Relaxed structures from a DFT study of these cases:
- tricarbonyl(trimethylenemethane)ruthenium adsorbed on a full inhibitor layer of ethanol (bound by EtOH → C2H5O* + ½ H2; 6.7 per nm²) on bare TiN(100)
- the reaction Ru(tmm)(CO)3 → Ru(tmm)(CO)2* + CO* (Ru(tmm)(CO)3 = tricarbonyl(trimethylenemethane)ruthenium) at a full inhibitor layer of ethanol (bound by EtOH → C2H5O* + ½ H2; 6.7 per nm²) on bare TiN(100)
- the reaction [C2H5O]* + Ru(tmm)(CO)3 → [C2H5O]Ru(tmm)(CO)2* + CO (Ru(tmm)(CO)3 = tricarbonyl(trimethylenemethane)ruthenium) at a full inhibitor layer of ethanol (bound by EtOH → C2H5O* + ½ H2; 6.7 per nm²) on bare TiN(100)
- tricarbonyl(trimethylenemethane)ruthenium adsorbed on a full inhibitor layer of ethanol (bound by EtOH → C2H5O* + ½ H2; 6.7 per nm²), less one molecule per cell, on bare TiN(100)
- the reaction Ru(tmm)(CO)3 → Ru(tmm)(CO)2* + CO* (Ru(tmm)(CO)3 = tricarbonyl(trimethylenemethane)ruthenium) at a full inhibitor layer of ethanol (bound by EtOH → C2H5O* + ½ H2; 6.7 per nm²), less one molecule per cell, on bare TiN(100)
- the reaction [C2H5O]* + Ru(tmm)(CO)3 → [C2H5O]Ru(tmm)(CO)2* + CO (Ru(tmm)(CO)3 = tricarbonyl(trimethylenemethane)ruthenium) at a full inhibitor layer of ethanol (bound by EtOH → C2H5O* + ½ H2; 6.7 per nm²), less one molecule per cell, on bare TiN(100)

They can include metastable forms and reference structures, such as a clean host or a free molecule. Learned potentials proposed many of the starting structures, and made any amorphous part.

A slab (C29H61N80O14RuTi80), relaxed in r2SCAN+rVV10 with the first 80 atoms held:
265
Lattice="13.3585 0 0 0 13.3585 0 0 0 30" pbc="T T F"
N 0 0 6
N 6.679 0 6
Ti 4.676 0.668 6
Ti 11.355 0.668 6
N 2.672 1.336 6
N 9.351 1.336 6
Ti 0.668 2.004 6
Ti 7.347 2.004 6
N 5.343 2.672 6
N 12.023 2.672 6
Ti 3.34 3.34 6
Ti 10.019 3.34 6
N 1.336 4.008 6
N 8.015 4.008 6
Ti 6.011 4.676 6
Ti 12.691 4.676 6
N 4.008 5.343 6
N 10.687 5.343 6
Ti 2.004 6.011 6
Ti 8.683 6.011 6
N 0 6.679 6
N 6.679 6.679 6
Ti 4.676 7.347 6
Ti 11.355 7.347 6
N 2.672 8.015 6
N 9.351 8.015 6
Ti 0.668 8.683 6
Ti 7.347 8.683 6
N 5.343 9.351 6
N 12.023 9.351 6
Ti 3.34 10.019 6
Ti 10.019 10.019 6
N 1.336 10.687 6
N 8.015 10.687 6
Ti 6.011 11.355 6
Ti 12.691 11.355 6
N 4.008 12.023 6
N 10.687 12.023 6
Ti 2.004 12.691 6
Ti 8.683 12.691 6
Ti 0 0 8.112
Ti 6.679 0 8.112
N 4.676 0.668 8.112
N 11.355 0.668 8.112
Ti 2.672 1.336 8.112
Ti 9.351 1.336 8.112
N 0.668 2.004 8.112
N 7.347 2.004 8.112
Ti 5.343 2.672 8.112
Ti 12.023 2.672 8.112
N 3.34 3.34 8.112
N 10.019 3.34 8.112
Ti 1.336 4.008 8.112
Ti 8.015 4.008 8.112
N 6.011 4.676 8.112
N 12.691 4.676 8.112
Ti 4.008 5.343 8.112
Ti 10.687 5.343 8.112
N 2.004 6.011 8.112
N 8.683 6.011 8.112
Ti 0 6.679 8.112
Ti 6.679 6.679 8.112
N 4.676 7.347 8.112
N 11.355 7.347 8.112
Ti 2.672 8.015 8.112
Ti 9.351 8.015 8.112
N 0.668 8.683 8.112
N 7.347 8.683 8.112
Ti 5.343 9.351 8.112
Ti 12.023 9.351 8.112
N 3.34 10.019 8.112
N 10.019 10.019 8.112
Ti 1.336 10.687 8.112
Ti 8.015 10.687 8.112
N 6.011 11.355 8.112
N 12.691 11.355 8.112
Ti 4.008 12.023 8.112
Ti 10.687 12.023 8.112
N 2.004 12.691 8.112
N 8.683 12.691 8.112
Ti 4.675 0.64 10.222
Ti 11.361 0.71 10.216
N 9.349 1.332 10.243
Ti 0.67 2.005 10.221
Ti 7.351 2.007 10.229
N 5.346 2.673 10.246
Ti 3.341 3.334 10.225
Ti 10.024 3.366 10.225
N 1.333 4.021 10.238
Ti 12.651 4.641 10.217
Ti 6.018 4.711 10.223
Ti 2.042 6.04 10.218
Ti 8.677 5.979 10.228
N 0.003 6.668 10.237
Ti 4.668 7.319 10.222
Ti 11.352 7.362 10.222
N 9.346 8.005 10.237
Ti 0.668 8.684 10.219
Ti 7.348 8.682 10.224
N 5.343 9.351 10.245
Ti 3.336 10.01 10.222
Ti 10.018 10.019 10.221
N 1.339 10.699 10.23
Ti 12.681 11.316 10.216
Ti 6.015 11.385 10.222
N 10.683 12.033 10.236
Ti 2.041 12.722 10.212
Ti 8.644 12.657 10.212
N 0.002 13.349 10.236
N 6.677 0.005 10.266
N 2.676 1.343 10.258
N 12.02 2.67 10.264
N 8.013 4.002 10.263
N 4.01 5.337 10.268
N 10.684 5.352 10.267
N 6.682 6.685 10.264
N 2.674 8.021 10.257
N 12.021 9.346 10.255
N 8.01 10.678 10.259
N 4.01 12.016 10.267
Ti 13.35 0.016 12.209
Ti 9.359 1.331 12.216
Ti 5.342 2.668 12.215
Ti 1.331 3.994 12.215
Ti 13.355 6.702 12.206
Ti 9.361 8.027 12.219
Ti 5.341 9.35 12.213
Ti 1.328 10.68 12.209
Ti 10.693 12.006 12.21
N 4.671 0.682 12.317
N 11.349 0.652 12.342
N 0.665 2.003 12.297
N 7.348 1.998 12.301
N 3.335 3.333 12.312
N 10.027 3.325 12.309
N 6.019 4.664 12.312
N 12.702 4.679 12.316
N 1.988 6.016 12.328
N 8.68 6.017 12.303
N 4.671 7.364 12.312
N 11.365 7.366 12.312
N 0.662 8.687 12.305
N 7.347 8.69 12.31
N 3.335 10.011 12.307
N 10.031 10.017 12.312
N 6.015 11.337 12.309
N 12.693 11.367 12.335
N 1.986 12.691 12.318
N 8.697 12.69 12.324
Ti 10.708 5.336 12.535
Ti 3.991 5.353 12.548
Ti 3.99 12.03 12.544
Ti 2.67 1.345 12.564
Ti 12.026 2.661 12.603
Ti 8.007 4.005 12.565
Ti 6.696 6.679 12.572
Ti 2.671 8.03 12.574
Ti 12.024 9.356 12.576
Ti 8.009 10.67 12.569
Ti 6.694 13.352 12.568
O 6.66 0.096 14.375
O 2.528 1.316 14.385
O 12.094 2.652 14.402
O 8.072 3.847 14.372
O 4.024 5.189 14.364
O 10.693 5.533 14.355
O 6.68 6.807 14.371
O 2.558 8.024 14.395
O 12.16 9.46 14.408
O 8.143 10.666 14.381
O 3.992 11.867 14.358
H 10.099 7.482 14.681
H 4.363 3.224 14.824
H 13.312 4.983 14.928
H 4.31 9.905 14.85
H 12.988 11.257 14.95
H 0.635 0.824 15.002
H 9.864 3.144 15.044
H 1.155 3.655 15.043
H 0.725 9.859 15.016
H 10.046 11.149 14.971
H 8.53 1.971 15.067
H 5.715 4.351 15.146
H 0.726 7.468 15.131
H 6.396 8.695 15.099
H 1.866 12.897 15.141
H 6.223 1.909 15.211
C 4.624 4.231 15.196
H 1.998 6.219 15.155
C 10.075 6.486 15.175
C 13.047 10.189 15.213
C 4.525 10.915 15.238
C 1.69 0.617 15.264
H 4.93 0.691 15.281
C 8.796 3.029 15.253
H 9.022 6.213 15.307
C 1.801 7.284 15.316
H 5.033 7.56 15.304
C 6.127 7.654 15.342
H 5.617 11.043 15.281
C 9.001 11.284 15.301
H 8.783 12.361 15.318
C 6.014 0.84 15.373
C 0.283 4.127 15.517
C 12.501 3.138 15.644
H 11.646 3.627 16.13
O 11.424 13.236 16.132
H 12.801 2.289 16.273
H 11.847 6.88 16.325
H 0.593 4.486 16.502
C 10.804 6.606 16.499
C 4.133 4.36 16.625
H 2.821 10.914 16.553
C 3.904 11.049 16.614
C 6.509 0.426 16.744
C 1.954 1.026 16.7
C 8.493 3.393 16.694
H 3.051 4.23 16.673
C 6.652 7.308 16.723
C 2.153 7.667 16.74
H 9.111 9.623 16.669
C 12.718 10.012 16.682
C 8.824 10.677 16.679
H 7.583 0.601 16.835
H 1.787 2.096 16.837
H 7.725 7.495 16.789
H 7.438 3.236 16.929
H 8.732 4.442 16.873
H 6.473 6.254 16.946
H 3.213 7.481 16.924
H 1.952 8.723 16.925
H 11.697 10.347 16.875
H 6.322 12.723 16.915
H 2.988 0.804 16.97
H 4.38 5.343 17.03
H 10.781 5.659 17.043
H 12.8 8.966 16.98
H 7.779 10.746 16.989
H 4.104 12.035 17.036
H 10.347 7.376 17.124
C 11.355 0.094 17.255
H 4.599 3.598 17.255
H 4.306 10.29 17.291
H 0.047 10.603 17.294
H 1.291 0.483 17.377
H 9.092 2.78 17.373
H 1.571 7.072 17.449
H 9.436 11.201 17.419
H 6.005 0.998 17.528
H 6.152 7.916 17.482
H 0.351 12.276 18.937
C 11.804 2.288 19.005
O 12.132 3.384 18.964
Ru 11.301 0.447 19.138
H 11.635 10.966 19.157
C 9.418 0.726 19.33
O 8.3 0.854 19.534
C 13.317 12.974 19.665
C 11.288 11.688 19.885
H 0.656 0.356 20.037
H 10.39 11.424 20.43
C 12.241 12.552 20.507
C 11.686 0.218 21.335
H 12.345 0.975 21.742
H 10.798 13.356 21.914

A slab (C29H61N80O14RuTi80), relaxed in r2SCAN+rVV10 with the first 80 atoms held:
265
Lattice="13.3585 0 0 0 13.3585 0 0 0 30" pbc="T T F"
N 0 0 6
N 6.679 0 6
Ti 4.676 0.668 6
Ti 11.355 0.668 6
N 2.672 1.336 6
N 9.351 1.336 6
Ti 0.668 2.004 6
Ti 7.347 2.004 6
N 5.343 2.672 6
N 12.023 2.672 6
Ti 3.34 3.34 6
Ti 10.019 3.34 6
N 1.336 4.008 6
N 8.015 4.008 6
Ti 6.011 4.676 6
Ti 12.691 4.676 6
N 4.008 5.343 6
N 10.687 5.343 6
Ti 2.004 6.011 6
Ti 8.683 6.011 6
N 0 6.679 6
N 6.679 6.679 6
Ti 4.676 7.347 6
Ti 11.355 7.347 6
N 2.672 8.015 6
N 9.351 8.015 6
Ti 0.668 8.683 6
Ti 7.347 8.683 6
N 5.343 9.351 6
N 12.023 9.351 6
Ti 3.34 10.019 6
Ti 10.019 10.019 6
N 1.336 10.687 6
N 8.015 10.687 6
Ti 6.011 11.355 6
Ti 12.691 11.355 6
N 4.008 12.023 6
N 10.687 12.023 6
Ti 2.004 12.691 6
Ti 8.683 12.691 6
Ti 0 0 8.112
Ti 6.679 0 8.112
N 4.676 0.668 8.112
N 11.355 0.668 8.112
Ti 2.672 1.336 8.112
Ti 9.351 1.336 8.112
N 0.668 2.004 8.112
N 7.347 2.004 8.112
Ti 5.343 2.672 8.112
Ti 12.023 2.672 8.112
N 3.34 3.34 8.112
N 10.019 3.34 8.112
Ti 1.336 4.008 8.112
Ti 8.015 4.008 8.112
N 6.011 4.676 8.112
N 12.691 4.676 8.112
Ti 4.008 5.343 8.112
Ti 10.687 5.343 8.112
N 2.004 6.011 8.112
N 8.683 6.011 8.112
Ti 0 6.679 8.112
Ti 6.679 6.679 8.112
N 4.676 7.347 8.112
N 11.355 7.347 8.112
Ti 2.672 8.015 8.112
Ti 9.351 8.015 8.112
N 0.668 8.683 8.112
N 7.347 8.683 8.112
Ti 5.343 9.351 8.112
Ti 12.023 9.351 8.112
N 3.34 10.019 8.112
N 10.019 10.019 8.112
Ti 1.336 10.687 8.112
Ti 8.015 10.687 8.112
N 6.011 11.355 8.112
N 12.691 11.355 8.112
Ti 4.008 12.023 8.112
Ti 10.687 12.023 8.112
N 2.004 12.691 8.112
N 8.683 12.691 8.112
Ti 4.674 0.639 10.222
Ti 11.363 0.71 10.216
N 9.35 1.332 10.242
Ti 0.672 2.005 10.222
Ti 7.352 2.007 10.228
N 5.347 2.673 10.245
Ti 3.342 3.334 10.224
Ti 10.024 3.366 10.225
N 1.334 4.021 10.238
Ti 12.651 4.64 10.216
Ti 6.018 4.713 10.222
Ti 2.043 6.04 10.218
Ti 8.677 5.978 10.227
N 0.003 6.668 10.236
Ti 4.668 7.319 10.222
Ti 11.353 7.362 10.221
N 9.346 8.005 10.235
Ti 0.666 8.688 10.223
Ti 7.346 8.681 10.223
N 5.341 9.351 10.246
Ti 3.331 10.011 10.227
Ti 10.021 10.019 10.221
N 1.339 10.699 10.233
Ti 12.683 11.314 10.221
Ti 6.013 11.385 10.221
N 10.684 12.033 10.237
Ti 2.039 12.72 10.218
Ti 8.644 12.657 10.211
N 0.003 13.349 10.236
N 6.677 0.005 10.265
N 2.677 1.343 10.258
N 12.021 2.67 10.265
N 8.013 4.002 10.263
N 4.011 5.338 10.267
N 10.684 5.351 10.265
N 6.682 6.684 10.263
N 2.673 8.022 10.259
N 12.02 9.346 10.257
N 8.01 10.678 10.259
N 4.008 12.016 10.268
Ti 13.351 0.021 12.208
Ti 9.36 1.331 12.214
Ti 5.345 2.669 12.213
Ti 1.331 3.995 12.215
Ti 13.354 6.701 12.204
Ti 9.36 8.027 12.215
Ti 5.34 9.35 12.212
Ti 1.318 10.678 12.221
Ti 10.694 12.005 12.212
N 4.674 0.682 12.314
N 11.35 0.653 12.34
N 0.667 2.004 12.3
N 7.349 1.999 12.3
N 3.338 3.336 12.308
N 10.027 3.325 12.309
N 6.02 4.664 12.312
N 12.702 4.678 12.314
N 1.988 6.016 12.328
N 8.681 6.017 12.302
N 4.671 7.364 12.311
N 11.362 7.361 12.301
N 0.658 8.685 12.308
N 7.345 8.689 12.307
N 3.334 10.011 12.309
N 10.03 10.015 12.307
N 6.014 11.338 12.307
N 12.686 11.364 12.336
N 1.986 12.695 12.33
N 8.698 12.69 12.321
Ti 10.707 5.336 12.532
Ti 3.993 5.351 12.55
Ti 3.989 12.029 12.544
Ti 2.675 1.35 12.567
Ti 12.027 2.662 12.602
Ti 8.008 4.005 12.565
Ti 6.696 6.68 12.572
Ti 2.672 8.029 12.567
Ti 12.02 9.349 12.609
Ti 8.006 10.67 12.551
Ti 6.695 13.353 12.563
O 6.678 0.095 14.37
O 2.586 1.369 14.386
O 12.101 2.651 14.402
O 8.071 3.856 14.373
O 4.025 5.197 14.363
O 10.702 5.527 14.354
O 6.685 6.806 14.371
O 2.563 8.032 14.393
O 12.048 9.346 14.423
O 8.135 10.658 14.369
O 4.011 11.861 14.363
H 10.109 7.471 14.7
H 0.211 11.536 14.797
H 4.334 3.246 14.899
H 13.288 4.991 14.927
H 4.383 9.907 14.852
H 10.047 11.179 14.885
H 1.17 3.695 14.995
H 1.252 10.083 14.957
H 0.77 0.777 15.126
H 8.573 1.998 15.082
H 9.868 3.214 15.088
H 0.726 7.436 15.084
H 6.41 8.69 15.111
H 6.213 1.899 15.214
C 4.618 4.261 15.227
H 5.71 4.36 15.16
H 2.028 6.224 15.164
C 10.077 6.47 15.179
C 4.623 10.924 15.21
H 5.713 11.059 15.164
H 4.962 0.644 15.326
C 1.847 0.666 15.347
C 8.8 3.064 15.273
H 9.021 6.197 15.297
C 1.801 7.286 15.304
H 5.052 7.553 15.332
C 9.015 11.26 15.272
H 2.101 12.96 15.275
C 6.043 0.824 15.386
C 6.146 7.649 15.354
C 0.449 10.671 15.418
H 8.769 12.328 15.351
C 0.296 4.137 15.495
C 12.545 3.116 15.638
C 12.567 9.822 15.627
O 11.608 13.173 15.799
H 11.792 10.411 16.137
H 12.892 2.26 16.233
H 11.699 3.568 16.172
H 12.799 8.967 16.278
H 11.841 6.825 16.361
H 0.826 11.047 16.372
H 0.623 4.489 16.477
C 10.791 6.565 16.514
H 9.237 9.536 16.544
C 8.931 10.582 16.625
C 4.12 11.066 16.635
C 6.595 0.429 16.741
C 2.147 1.181 16.741
C 8.45 3.42 16.705
H 3.063 4.356 16.72
C 4.146 4.465 16.654
C 6.692 7.3 16.726
C 2.099 7.694 16.733
H 3.049 10.868 16.684
H 7.658 0.664 16.807
H 1.917 2.244 16.825
H 7.764 7.5 16.78
H 7.393 3.237 16.909
H 8.655 4.475 16.889
H 6.53 6.242 16.944
H 3.161 7.553 16.946
H 1.854 8.743 16.907
H 6.475 12.715 16.905
C 11.627 13.257 16.941
H 3.204 1.041 16.976
H 4.413 5.461 17.008
H 10.749 5.61 17.044
H 7.904 10.612 16.997
H 4.303 12.074 17.01
H 10.334 7.33 17.148
H 4.607 3.726 17.315
H 4.63 10.353 17.289
H 9.043 2.823 17.404
H 1.523 7.081 17.432
H 9.577 11.082 17.352
H 1.551 0.64 17.48
H 6.08 0.963 17.543
H 6.194 7.896 17.495
H 11.947 10.545 18.509
H 0.683 11.843 18.452
Ru 11.65 0.013 18.855
C 12.201 1.844 18.942
O 12.557 2.928 19.024
C 9.779 0.317 19.108
O 8.667 0.459 19.336
C 11.61 11.175 19.324
C 0.299 12.448 19.264
H 1.006 13.125 19.727
H 10.71 10.852 19.832
C 12.577 11.938 20.049
C 12.038 12.857 21.001
H 12.709 0.187 21.499
H 11.148 12.578 21.55

A slab (C29H61N80O14RuTi80), relaxed in r2SCAN+rVV10 with the first 80 atoms held:
265
Lattice="13.3585 0 0 0 13.3585 0 0 0 30" pbc="T T F"
N 0 0 6
N 6.679 0 6
Ti 4.676 0.668 6
Ti 11.355 0.668 6
N 2.672 1.336 6
N 9.351 1.336 6
Ti 0.668 2.004 6
Ti 7.347 2.004 6
N 5.343 2.672 6
N 12.023 2.672 6
Ti 3.34 3.34 6
Ti 10.019 3.34 6
N 1.336 4.008 6
N 8.015 4.008 6
Ti 6.011 4.676 6
Ti 12.691 4.676 6
N 4.008 5.343 6
N 10.687 5.343 6
Ti 2.004 6.011 6
Ti 8.683 6.011 6
N 0 6.679 6
N 6.679 6.679 6
Ti 4.676 7.347 6
Ti 11.355 7.347 6
N 2.672 8.015 6
N 9.351 8.015 6
Ti 0.668 8.683 6
Ti 7.347 8.683 6
N 5.343 9.351 6
N 12.023 9.351 6
Ti 3.34 10.019 6
Ti 10.019 10.019 6
N 1.336 10.687 6
N 8.015 10.687 6
Ti 6.011 11.355 6
Ti 12.691 11.355 6
N 4.008 12.023 6
N 10.687 12.023 6
Ti 2.004 12.691 6
Ti 8.683 12.691 6
Ti 0 0 8.112
Ti 6.679 0 8.112
N 4.676 0.668 8.112
N 11.355 0.668 8.112
Ti 2.672 1.336 8.112
Ti 9.351 1.336 8.112
N 0.668 2.004 8.112
N 7.347 2.004 8.112
Ti 5.343 2.672 8.112
Ti 12.023 2.672 8.112
N 3.34 3.34 8.112
N 10.019 3.34 8.112
Ti 1.336 4.008 8.112
Ti 8.015 4.008 8.112
N 6.011 4.676 8.112
N 12.691 4.676 8.112
Ti 4.008 5.343 8.112
Ti 10.687 5.343 8.112
N 2.004 6.011 8.112
N 8.683 6.011 8.112
Ti 0 6.679 8.112
Ti 6.679 6.679 8.112
N 4.676 7.347 8.112
N 11.355 7.347 8.112
Ti 2.672 8.015 8.112
Ti 9.351 8.015 8.112
N 0.668 8.683 8.112
N 7.347 8.683 8.112
Ti 5.343 9.351 8.112
Ti 12.023 9.351 8.112
N 3.34 10.019 8.112
N 10.019 10.019 8.112
Ti 1.336 10.687 8.112
Ti 8.015 10.687 8.112
N 6.011 11.355 8.112
N 12.691 11.355 8.112
Ti 4.008 12.023 8.112
Ti 10.687 12.023 8.112
N 2.004 12.691 8.112
N 8.683 12.691 8.112
Ti 4.658 0.639 10.223
Ti 0.669 1.993 10.231
Ti 7.36 1.999 10.234
N 5.345 2.669 10.244
Ti 3.334 3.328 10.228
Ti 10.016 3.358 10.232
N 1.33 4.017 10.236
Ti 12.652 4.649 10.209
Ti 6.017 4.705 10.224
Ti 2.048 6.035 10.21
Ti 8.672 5.964 10.225
N 0.004 6.672 10.226
Ti 4.673 7.317 10.22
Ti 11.346 7.366 10.211
N 9.346 8.01 10.233
Ti 0.671 8.691 10.206
Ti 7.354 8.683 10.229
N 5.35 9.348 10.241
Ti 3.348 10.01 10.212
N 1.335 10.702 10.232
Ti 6.03 11.383 10.222
N 10.684 12.039 10.203
Ti 2.029 12.725 10.222
N 6.679 0.005 10.261
Ti 11.347 0.681 10.266
N 2.671 1.342 10.259
N 9.351 1.329 10.256
N 12.018 2.669 10.263
N 8.01 3.997 10.264
N 4.011 5.333 10.267
N 10.682 5.35 10.264
N 6.683 6.681 10.265
N 2.677 8.019 10.252
N 12.022 9.354 10.257
Ti 10.024 10.052 10.265
N 8.015 10.679 10.263
Ti 12.65 11.346 10.259
N 4.011 12.015 10.267
Ti 8.683 12.653 10.261
N 13.354 13.351 10.25
Ti 5.333 2.668 12.209
Ti 1.337 3.991 12.218
Ti 0.002 6.696 12.185
Ti 9.355 8.039 12.212
Ti 5.349 9.34 12.208
Ti 1.329 10.682 12.204
Ti 0.001 0.04 12.282
N 4.658 0.672 12.308
N 11.359 0.693 12.334
Ti 9.352 1.346 12.284
N 0.675 2.019 12.305
N 7.334 2.006 12.298
N 3.332 3.326 12.316
N 10.017 3.352 12.308
N 6.009 4.656 12.304
N 12.698 4.701 12.284
N 1.989 6.014 12.315
N 8.681 6.011 12.303
N 4.679 7.356 12.312
N 11.373 7.371 12.277
N 0.675 8.683 12.281
N 7.348 8.685 12.315
N 3.335 10.001 12.28
N 10.007 9.96 12.327
N 6.021 11.333 12.302
N 12.73 11.346 12.334
Ti 10.689 11.967 12.33
N 2 12.692 12.326
N 8.66 12.685 12.319
Ti 3.994 5.352 12.539
Ti 10.698 5.368 12.538
Ti 2.669 8.023 12.547
Ti 3.991 12.013 12.53
Ti 6.69 13.342 12.535
Ti 2.672 1.33 12.63
Ti 12.013 2.697 12.561
Ti 8.007 3.99 12.611
Ti 6.697 6.664 12.568
Ti 12.058 9.337 12.57
Ti 7.995 10.674 12.666
O 6.63 0.137 14.347
O 10.742 5.704 14.34
O 4.018 11.722 14.335
O 2.636 1.297 14.443
O 12.074 2.804 14.364
O 8.008 3.915 14.408
O 4.002 5.207 14.359
O 6.698 6.735 14.378
O 2.564 7.998 14.372
O 12.287 9.333 14.394
C 10.659 11.691 14.371
H 0.473 4.894 14.546
O 7.956 10.665 14.465
O 13.302 0.16 14.577
O 9.372 1.412 14.567
H 10.833 7.719 14.705
H 3.95 9.701 14.667
H 5.067 1.341 14.863
H 1.298 3.334 14.913
H 4.197 3.26 14.941
H 5.525 10.485 14.922
H 6.682 2.066 15.007
H 9.261 6.948 15.03
H 0.879 9.608 14.971
H 2.141 6.175 15.149
C 10.354 6.818 15.105
C 4.442 10.601 15.06
H 13.198 11.035 15.082
C 6.106 1.145 15.165
C 4.538 4.262 15.244
H 5.634 4.292 15.166
H 0.799 7.342 15.19
C 13.224 9.949 15.238
C 0.568 4.075 15.262
C 1.89 7.222 15.325
H 4.991 7.294 15.339
H 6.276 8.517 15.269
C 10.022 0.988 15.429
C 6.076 7.445 15.411
C 12.547 0.216 15.458
C 12.574 3.441 15.502
O 10.658 11.469 15.517
H 2.07 12.985 15.477
C 2.645 0.546 15.632
H 9.67 4.021 15.574
C 8.598 4.231 15.638
H 3.667 0.226 15.834
H 11.859 4.207 15.821
H 8.477 5.305 15.791
C 7.81 11.2 15.754
H 8.417 12.106 15.841
H 6.776 11.525 15.885
H 0.952 4.505 16.19
H 12.645 2.699 16.302
C 4.107 10.703 16.536
C 6.138 0.751 16.629
H 11.853 6.541 16.623
C 10.77 6.672 16.558
Ru 11.118 0.105 16.659
H 1.066 1.616 16.667
C 4.092 4.521 16.671
C 2.285 7.613 16.735
C 12.929 9.635 16.692
H 9.215 9.855 16.704
H 3.029 10.812 16.672
C 2.108 1.329 16.812
H 8.191 2.426 16.775
C 7.999 3.496 16.82
H 3.008 4.445 16.758
C 6.599 7 16.765
H 7.53 9.324 16.768
C 8.183 10.191 16.819
H 5.534 13.22 16.8
H 6.921 3.649 16.89
H 6.448 5.93 16.901
H 7.667 7.204 16.86
H 3.357 7.469 16.876
H 13.028 8.567 16.887
H 2.052 8.657 16.939
H 11.911 9.936 16.938
H 7.158 0.534 16.952
H 2.694 2.233 16.979
H 4.387 5.516 17.001
H 10.292 5.815 17.035
H 4.599 11.553 17.01
H 10.504 7.573 17.115
H 4.424 9.794 17.052
H 5.741 1.557 17.25
H 4.54 3.789 17.349
H 0.26 10.174 17.347
H 1.758 6.991 17.463
H 6.078 7.527 17.57
H 2.171 0.71 17.712
H 8.451 3.886 17.738
H 8.064 10.638 17.809
C 11.472 1.537 18.22
H 10.751 2.347 18.24
H 12.51 1.831 18.325
C 9.732 13.263 18.432
H 8.974 0.676 18.489
C 12.061 12.595 18.524
H 9.399 12.242 18.58
H 13.108 12.848 18.637
C 11.08 0.243 18.733
H 11.793 11.556 18.68
